Relaxed crystal structures

In2AlN3 (Cm), relaxed in r2SCAN:
{"group": "Cm", "cell": {"a": 12.52, "b": 3.379, "c": 8.077, "beta": 105.31}, "sites": [["Al", "2a", 0, 0, 0], ["Al", "2a", 0.3387, 0, 0.6798], ["In", "2a", 0.0536, 0, 0.6275], ["In", "2a", 0.3954, 0, 0.2835], ["In", "2a", 0.6694, 0, 0.3437], ["In", "2a", 0.7255, 0, 0.9456], ["N", "2a", 0.1184, 0, 0.8969], ["N", "2a", 0.1947, 0, 0.5186], ["N", "2a", 0.4485, 0, 0.5573], ["N", "2a", 0.5147, 0, 0.1311], ["N", "2a", 0.7948, 0, 0.2129], ["N", "2a", 0.8608, 0, 0.8162]]}

In2AlN3 (Cmc21), relaxed in PBEsol:
{"group": "Cmc2_1", "cell": {"a": 10.187, "b": 5.863, "c": 5.445}, "sites": [["In", "8b", 0.162, 0.1735, 0], ["Al", "4a", 0, 0.3407, 0.498], ["N", "4a", 0, 0.3671, 0.1488], ["N", "8b", 0.1517, 0.1811, 0.6024]]}
